Relaxed structures: amorphous La55Al31Hf14 oxynitride with 32% N

A learned potential made each cell by melting and quenching, and DFT then relaxed it at 0 K.

A cell of the glass, with its volume free (Al13Hf6La23N18O39), relaxed in r2SCAN+rVV10:
99
Lattice="11.5644 0 0 0 11.5644 0 0 0 11.5644" pbc="T T T"
La 3.4 1.653 0.036
N 8.749 1.329 0.199
O 2.831 10.982 0.205
O 5.329 5.442 0.367
La 2.518 7.896 0.437
O 10.894 4.057 0.719
O 0.829 9.438 0.879
O 5.497 2.573 0.985
La 10.448 8.127 1.104
N 2.897 3.656 1.17
O 9.407 10.232 1.318
Al 4.66 4.163 1.418
N 0.805 6.454 1.744
La 5.8 7.105 1.799
Al 8.784 1.698 2.001
O 10.611 1.69 2.038
La 11.563 11.12 2.337
O 3.662 7.613 2.357
O 8.228 3.231 2.705
O 8.569 7.178 2.706
La 10.533 5.465 2.823
O 7.692 0.608 2.853
La 1.443 2.979 2.933
N 5.104 4.667 3.15
La 5.973 2.092 3.542
O 10.654 9.438 3.502
La 8.322 10.039 3.527
O 3.538 1.975 3.965
La 2.298 6.826 4.03
O 0.861 0.889 4.07
O 6.102 7.325 4.204
Al 8.629 3.666 4.378
O 10.438 3.695 4.381
Al 7.907 6.979 4.38
N 1.781 4.359 4.695
O 11.391 6.66 4.683
N 7.784 5.201 4.929
Hf 5.609 5.375 4.893
La 2.633 11.382 5.162
O 6.194 0.181 5.319
O 2.932 8.945 5.318
O 9.284 11.383 5.277
O 8.054 2.313 5.369
N 8.33 8.432 5.405
Hf 3.266 3.248 5.602
La 10.807 1.586 5.657
La 10.788 8.704 5.725
Al 7.825 0.62 5.878
O 4.02 6.368 5.968
N 5.25 3.687 6.15
La 5.107 8.609 6.196
La 0.131 5.08 6.332
N 0.698 10.46 6.631
N 2.876 1.549 6.658
O 9.796 3.712 7.06
Al 7.979 8.152 7.174
O 3.878 10.468 7.322
La 7.607 4.337 7.368
N 1.209 7.275 7.403
La 5.196 0.872 7.518
O 7.014 6.697 7.45
Hf 2.088 9.267 7.527
O 7.832 0.482 7.63
N 2.74 4.085 7.715
N 0.062 1.895 7.912
Al 4.632 3.918 7.944
Hf 3.068 6.291 7.943
O 9.546 8.269 7.957
O 6.874 9.339 8.005
O 3.981 8.074 8.27
Hf 2.031 2.246 8.401
Al 10.69 3.359 8.552
La 11.091 11.157 8.613
O 5.806 2.852 8.686
O 4.773 5.432 8.734
Al 7.544 10.775 8.865
N 11.319 5.066 8.979
Al 0.456 6.826 9.107
O 3.505 1.234 9.375
N 1.644 9.939 9.416
O 7.586 4.776 9.748
Al 9.424 8.481 9.727
O 6.145 11.532 9.685
La 6.149 6.84 9.822
O 9.689 2.941 9.923
O 2.144 6.513 9.864
La 4.244 10.119 9.876
N 9.018 10.304 9.85
N 10.952 7.631 10.373
O 1.21 2.528 10.569
La 9.574 5.428 10.61
La 7.063 2.55 10.654
O 8.266 7.506 10.71
Al 1.221 10.565 11.084
N 11.298 0.101 11.179
La 1.414 4.788 11.338
O 4.869 8.343 11.304
Al 9.399 11.194 11.4
Hf 10.757 2.125 11.47

A cell of the glass, with its volume free (Al13Hf6La24N19O39), relaxed in r2SCAN+rVV10:
101
Lattice="11.6211 0 0 0 11.6211 0 0 0 11.6211" pbc="T T T"
Al 5.976 3.027 0.007
O 2.196 5.69 0.215
O 2.286 11.173 0.328
O 8.07 10.502 0.55
Al 8.157 0.659 0.679
N 0.334 3.481 0.718
Al 0.505 5.357 0.691
La 4.48 0.139 0.762
N 9.768 1.496 0.889
La 6.252 5.991 0.861
La 9.421 4.013 1.268
La 3.121 3.709 1.388
La 9.589 7.985 1.405
La 0.177 10.957 1.362
N 5.095 2.495 1.481
N 5.326 9.597 1.495
La 3.56 8.107 1.635
N 1.062 8.534 1.652
O 4.384 5.663 2.124
O 8.359 5.967 2.087
O 7.426 0.716 2.346
O 0.268 5.887 2.434
Al 0.281 2.89 2.459
La 7.137 9.918 2.813
O 0.533 1.163 2.869
Al 1.035 7.376 3.03
O 10.202 10.416 3.132
O 1.692 3.555 3.322
N 10.353 3.37 3.36
La 9.661 1.109 3.507
La 6.075 2.159 3.623
O 2.698 7.227 3.749
O 8.88 8.065 3.671
O 3.921 0.823 3.777
O 6.857 4.48 4.002
Hf 7.989 6.251 4.021
O 6.288 7.261 4.247
La 4.561 5.549 4.545
O 0.294 7.636 4.604
La 11.45 5.055 4.746
La 1.874 1.719 4.761
O 6.196 10.65 4.808
O 8.091 1.597 5.117
La 10.448 9.312 5.138
O 2.96 10.028 5.383
Hf 4.469 11.454 5.422
O 3.422 3.47 5.475
O 9.183 5.564 5.484
Hf 2.297 7.62 5.832
O 5.501 1.59 5.963
La 6.003 8.588 6.248
La 7.947 3.673 6.279
O 0.738 3.173 6.382
N 1.502 5.833 6.445
N 4.234 7.129 6.434
O 8.457 9.421 6.389
O 5.731 4.315 6.515
N 11.574 11.443 6.558
Al 2.224 4.177 6.729
O 3.137 0.706 6.841
La 7.582 0.144 6.922
Al 4.602 2.92 6.852
Hf 1.752 10.652 6.938
N 1.402 8.691 7.372
O 5.253 10.712 7.389
N 8.75 1.888 7.929
La 11.138 1.897 8.027
Al 8.529 8.664 7.996
N 3.355 3.764 8.051
La 5.345 5.733 8.271
N 7.017 7.674 8.384
O 10.048 7.798 8.412
O 5.323 2.118 8.539
Hf 4.253 0.385 8.734
O 7.63 4.496 8.663
La 0.751 6.613 8.662
O 8.603 10.143 8.995
O 2.315 11.021 8.95
O 3.095 6.386 9.176
La 3.336 8.751 9.333
La 11.074 10.017 9.313
Hf 8.19 2.82 9.626
Al 3.97 3.062 9.564
La 8.948 6.143 9.783
N 10.036 3.379 10.082
N 1.29 8.429 10.075
O 4.889 10.692 10.14
N 0.146 0.81 10.248
Al 1.917 0.461 10.447
N 3.38 1.541 10.351
La 6.849 9.392 10.568
N 4.683 4.307 10.781
Al 3.563 5.834 10.756
O 7.051 1.579 11.089
Al 10.996 2.205 11.228
O 4.579 7.26 11.178
N 10.954 6.487 11.43
O 7.889 7.438 11.44
O 7.387 4.142 11.534
O 10.754 9.381 11.49
Al 0.436 8.07 11.59

A cell of the glass, with its volume free (Al13Hf6La23N18O39), relaxed in r2SCAN+rVV10:
99
Lattice="11.482 0 0 0 11.482 0 0 0 11.482" pbc="T T T"
O 11.295 6.382 0.117
O 4.949 10.056 0.28
Al 5.922 0.091 0.49
La 9.342 1.101 0.619
Al 3.828 5.849 0.631
O 9.962 8.808 0.611
La 2.902 0.038 0.734
La 6.214 3.271 0.902
O 5.263 6.951 0.948
O 7.437 10.7 1.019
O 10.081 3.41 1.166
La 9.113 6.545 1.29
Hf 6.08 8.769 1.321
La 0.828 8.478 1.436
La 0.697 4.24 1.537
O 2.566 6.637 1.7
Al 8.886 9.735 1.679
N 5.028 1.115 1.762
O 4.073 4.442 1.785
O 1.628 1.941 1.924
O 7.457 5.072 2.056
O 7.928 8.4 2.416
N 7.885 1.71 2.52
O 1.964 10.43 2.532
N 9.925 10.915 2.647
O 10.613 5.623 2.996
O 5.331 9.057 3.174
La 3.441 2.821 3.325
Al 2.424 6.53 3.436
La 0.446 0.599 3.52
La 8.788 3.712 3.478
La 5.649 5.691 3.5
Hf 6.116 1.096 3.551
Al 8.831 0.545 3.652
O 1.905 4.843 3.71
N 1.167 7.831 3.777
N 5.872 3.135 3.968
Al 11.399 6.626 4.254
La 3.174 9.464 4.305
O 9.905 1.774 4.397
O 3.788 6.908 4.451
La 7.261 8.666 4.786
N 7.524 11.372 4.772
O 0.945 2.594 5.014
N 4.424 0.671 5.121
O 10.045 7.39 5.141
Al 1.62 4.244 5.386
O 1.364 10.897 5.359
N 6.565 6.437 5.496
O 3.254 3.56 5.71
O 9.204 4.551 5.834
N 0.449 5.621 5.983
O 5.249 9.334 6.134
La 11.111 9.446 6.157
Al 10.132 5.993 6.255
La 5.565 2.819 6.353
La 2.396 1.286 6.511
Al 5.038 11.044 6.489
La 10.411 2.557 6.582
La 4.592 7.004 6.733
O 8.484 9.311 6.727
Hf 8.207 11.223 6.744
N 10.17 0.236 6.933
O 1.565 8.366 7.002
O 6.323 0.458 7.363
Al 1.261 6.654 7.386
La 7.533 5.376 7.492
O 5.336 4.745 7.687
O 2.771 5.865 7.656
O 0.997 2.699 7.801
O 7.903 2.846 7.829
O 9.573 6.549 7.798
O 3.927 10.881 7.953
O 4.097 2.172 8.131
O 6.018 7.3 8.74
O 11.059 9.85 8.811
Al 10.145 11.42 8.815
O 0.537 6.848 9.021
La 3.593 4.335 9.102
La 1.914 9.686 9.09
N 8.304 11.188 9.104
Al 4.081 0.755 9.169
Hf 7.254 1.466 9.24
La 6.356 9.684 9.392
Hf 0.972 2.141 9.688
La 9.805 7.892 9.691
N 2.385 0.651 9.892
N 10.627 1.393 9.858
N 5.58 0.679 10.228
La 9.643 3.91 10.286
N 8.309 5.798 10.403
Al 1.044 5.866 10.399
N 0.881 4.007 10.526
Hf 6.442 6.527 10.536
O 2.766 6.068 10.682
N 7.877 2.437 10.889
O 5.115 4.907 10.871
N 7.214 8.341 11.03
O 1.95 9.504 11.258

A cell of the glass, with its volume free (Al13Hf6La23N18O39), relaxed in r2SCAN+rVV10:
99
Lattice="11.3559 0 0 0 11.3559 0 0 0 11.3559" pbc="T T T"
Al 4.327 4.431 0.156
Al 9.089 1.229 0.432
La 1.336 2.665 0.513
N 8.09 2.757 0.545
O 2.595 4.516 0.478
La 9.635 9.253 0.515
N 8.052 11.034 0.458
La 2.999 10.637 0.74
N 5.264 0.222 1.023
N 5.223 3.357 1.302
La 6.662 6.783 1.35
La 9.845 5.11 1.45
O 10.262 1.081 1.804
O 9.175 7.389 1.76
N 6.256 9.097 1.923
Al 4.733 1.713 1.99
La 2.405 6.637 1.976
O 2.934 1.488 2.147
Hf 7.171 3.229 2.343
Hf 6.832 10.981 2.421
O 2.947 8.904 2.536
O 0.685 3.027 2.693
N 0.037 9.707 2.683
O 4.514 6.522 2.795
O 0.232 5.986 2.872
Al 10.463 2.334 3.099
N 6.986 5.117 3.129
O 9.175 3.452 3.173
Al 10.4 11.144 3.158
N 6.131 1.664 3.265
O 8.725 10.627 3.431
Al 1.664 9.543 3.535
La 10.208 7.913 3.821
Hf 1.876 1.663 3.867
La 4.579 4.65 4.132
La 5.238 8.407 4.108
O 2.196 11.086 4.289
N 10.982 1.104 4.382
O 2.363 5.711 4.445
O 6.237 10.491 4.427
Al 0.617 5.272 4.497
O 7.614 8.027 4.932
N 3.299 2.54 4.966
O 1.417 8.516 4.963
La 7.812 5.528 5.219
La 5.425 1.15 5.407
Hf 8.055 10.119 5.432
N 10.394 6.002 5.468
N 0.6 3.697 5.581
O 10.01 9.463 5.588
Al 10.874 2.152 5.905
O 5.344 6.129 5.859
O 6.507 3.403 6.049
La 0.65 10.397 6.234
N 7.692 0.616 6.4
La 2.875 7.152 6.451
O 4.509 9.068 6.512
Al 10.593 4.554 6.612
Hf 2.289 3.03 6.693
N 9.503 3.061 6.745
O 0.829 1.387 6.9
Al 7.811 2.418 6.858
O 3.065 4.762 7.276
O 8.053 9.325 7.344
La 9.911 7.599 7.407
O 3.916 1.898 7.692
La 5.476 4.672 7.89
O 1.072 7.263 7.872
La 6.237 8.087 7.927
N 7.825 6.262 8.155
O 1.958 10.189 8.197
O 10.789 5.079 8.27
O 10.639 10.218 8.354
La 4.126 10.807 8.363
O 7.286 2.67 8.593
La 8.404 11.211 8.644
O 4.219 6.872 8.68
O 1.735 3.031 8.964
La 0.634 0.689 9.281
Al 3.342 2.374 9.313
La 1.397 5.322 9.402
N 6.178 10.974 9.392
La 9.2 3.797 9.546
La 0.857 8.734 9.65
O 4.465 3.634 9.886
Al 8.337 6.877 9.892
O 10.011 7.649 9.912
O 9.934 1.415 10.206
N 2.975 0.957 10.343
Al 3.955 7.358 10.344
N 7.267 8.223 10.497
O 4.266 9.111 10.537
La 6.165 1.811 10.664
O 2.252 7.22 10.874
O 8.345 5.527 11.016
O 11.172 4.264 11.071
Hf 6.238 9.834 11.13
O 0.707 10.494 11.096
O 4.786 6.127 11.3

A cell of the glass, with its volume free (Al13Hf6La24N19O39), relaxed in r2SCAN+rVV10:
101
Lattice="11.5924 0 0 0 11.5924 0 0 0 11.5924" pbc="T T T"
O 6.515 4.466 0.2
La 2.144 2.681 0.348
N 10.336 1.049 0.672
N 3.603 5.025 0.762
O 2.357 0.13 1.016
Al 9.19 11.033 0.953
N 8.782 6.114 1.144
O 6.016 7.242 1.105
Al 7.008 5.798 1.35
Hf 4.028 6.897 1.382
N 11.406 7.141 1.42
O 7.989 9.69 1.393
La 7.692 2.695 1.482
O 10.508 9.955 1.498
La 10.786 4.856 1.614
Hf 9.598 8.063 1.629
N 2.423 8.206 1.583
La 4.514 0.641 1.93
La 0.879 10.492 2.432
O 8.564 0.395 2.471
Al 10.158 1.289 2.499
O 2.817 2.559 2.538
N 9.738 3.031 2.737
Al 1.112 7.385 2.741
O 5.282 10.28 2.76
O 6.635 5.039 2.873
O 5.965 2.146 2.952
La 4.487 4.122 3.441
O 3.985 6.563 3.452
O 0.842 5.75 3.566
O 8.974 8.183 3.556
La 7.488 10.097 3.607
O 11.269 0.633 3.73
N 1.036 8.612 4.136
La 4.17 8.982 4.12
La 1.732 2.026 4.511
Al 9.728 3.368 4.476
O 9.649 5.216 4.584
O 2.23 11.189 4.618
O 6.202 8.3 4.815
Al 11.439 5.236 4.923
La 7.246 6.116 4.987
La 6.547 1.781 5.325
O 3.998 1.99 5.278
O 5.902 4.096 5.436
N 11.349 3.469 5.505
La 10.244 8.338 5.508
Al 1.537 9.754 5.462
O 5.745 11.125 5.538
N 8.869 2.362 5.77
La 2.596 6.61 5.792
O 8.869 10.485 5.78
N 2.408 4.353 6.02
O 0.036 6.423 6.208
La 10.466 0.442 6.25
N 3.061 9.266 6.525
La 3.682 0.186 6.734
N 8.268 7.687 6.674
Al 1.065 3.465 6.923
La 6.844 9.504 6.852
N 0.244 9.779 6.856
O 4.613 6.208 6.997
N 1.378 1.637 7.139
Hf 9.786 3.635 7.146
La 4.355 3.791 7.162
O 8.347 4.943 7.435
O 5.559 1.687 7.801
Al 0.125 6.213 7.978
Al 8.596 6.62 8.047
Hf 1.71 9.211 8.127
N 0.066 4.373 8.204
O 1.689 7.074 8.24
O 9.463 2.473 8.661
O 10.861 0.137 8.835
Al 0.938 0.879 8.756
N 10.289 6.905 8.91
O 2.315 11.218 8.92
La 5.086 6.908 9.025
O 6.078 9.748 9.053
La 7.387 3.819 9.48
O 4.956 4.57 9.541
La 10.362 9.439 9.502
N 7.479 6.459 9.594
La 5.933 0.655 9.887
Al 11.395 3.805 9.928
O 0.51 2.129 10.032
N 0.957 9.055 10.123
Hf 9.669 1.194 10.369
O 9.786 4.32 10.63
Hf 9.176 6.344 10.65
O 8.805 10.943 10.71
N 7.707 1.9 10.765
O 3.912 7.786 10.868
La 1.416 6.948 11.044
La 2.946 10.023 11.132
O 9.189 8.293 11.162
La 6.724 9.032 11.247
Al 4.815 4.155 11.288
O 0.742 4.543 11.266
O 4.462 2.376 11.358
O 5.155 10.926 11.573

A cell of the glass, with its volume free (Al13Hf6La23N18O39), relaxed in r2SCAN+rVV10:
99
Lattice="11.5044 0 0 0 11.5044 0 0 0 11.5044" pbc="T T T"
O 5.928 7.096 0.134
N 8.194 2.917 0.242
O 8.54 5.986 0.395
La 3.981 8.589 0.543
O 6.633 10.533 0.668
O 3.952 11.364 0.652
Hf 10.434 2.665 0.861
N 5.289 3.332 1.126
O 0.085 6.87 1.254
O 8.386 8.404 1.393
La 1.237 11.361 1.448
N 9.577 0.946 1.487
La 1.719 5.207 1.748
O 3.137 6.946 1.897
N 11.229 9.743 1.944
Al 7.191 9.53 1.981
N 10.927 3.884 2.45
La 5.419 5.952 2.415
O 2.844 9.821 2.433
O 2.931 1.851 2.57
La 7.533 2.856 2.577
La 9.638 6.155 2.551
O 5.775 8.628 2.557
Al 4.349 2.979 2.696
La 4.704 11.199 2.818
O 3.761 4.519 3.241
O 7.571 5.119 3.179
La 1.204 8.331 3.189
O 7.334 10.752 3.226
La 9.663 11.155 3.301
O 5.483 1.979 3.629
O 0.66 0.54 3.834
Al 2.12 1.487 4.133
N 0.76 5.963 4.172
Al 6.063 8.499 4.326
Hf 0.105 4.089 4.419
O 8.216 1.746 4.521
O 5.46 6.87 4.645
O 7.76 8.341 4.747
O 10.734 8.765 4.847
O 3.308 0.428 4.937
O 5.102 9.859 4.896
O 1.623 2.819 5.158
N 9.891 4.461 5.408
O 2.139 9.342 5.4
La 6.224 0.866 5.601
Al 8.912 2.907 5.611
Al 3.566 10.318 5.649
Al 9.145 8.881 5.7
La 0.318 10.812 5.834
La 7.549 6.014 6.139
O 9.346 10.605 6.093
La 3.762 6.416 6.268
La 0.037 6.922 6.325
O 9.982 1.767 6.555
O 7.604 3.541 6.663
N 9.138 7.64 7.006
O 4.188 10.584 7.25
N 5.297 2.088 7.394
La 2.748 2.807 7.438
O 0.697 4.946 7.389
O 2.119 7.487 7.517
N 5.673 6.901 7.577
Hf 9.023 0.399 7.731
O 7.086 11.235 7.68
O 1.168 11.011 7.834
La 10.359 3.712 7.933
O 3.485 4.894 8.071
Al 6.794 2.953 8.188
La 6.637 8.989 8.404
Hf 4.895 0.502 8.652
O 8.259 2.009 8.732
O 8.939 5.497 8.699
O 0.696 2.422 8.75
Al 9.367 7.257 8.782
La 2.724 9.424 8.796
N 3.066 1.116 9.245
O 11.082 7.416 9.266
La 1.466 6.056 9.366
N 10.112 11.423 9.354
Hf 0.601 0.401 9.563
La 5.06 5.852 9.577
N 6.601 4.066 9.695
N 4.947 9.968 9.815
N 8.309 8.202 9.963
O 3.092 7.437 10.269
Al 0.703 3.177 10.365
N 5.858 1.246 10.464
Hf 8.604 4.565 10.53
N 10.588 3.967 10.553
O 1.167 10.265 10.664
O 2.09 4.167 10.852
La 8.368 0.531 10.969
Al 5.371 11.12 11.141
Al 6.366 2.919 11.15
La 3.403 2.076 11.33
N 0.662 1.7 11.432
La 10.716 8.708 11.398
Al 7.661 7.499 11.497
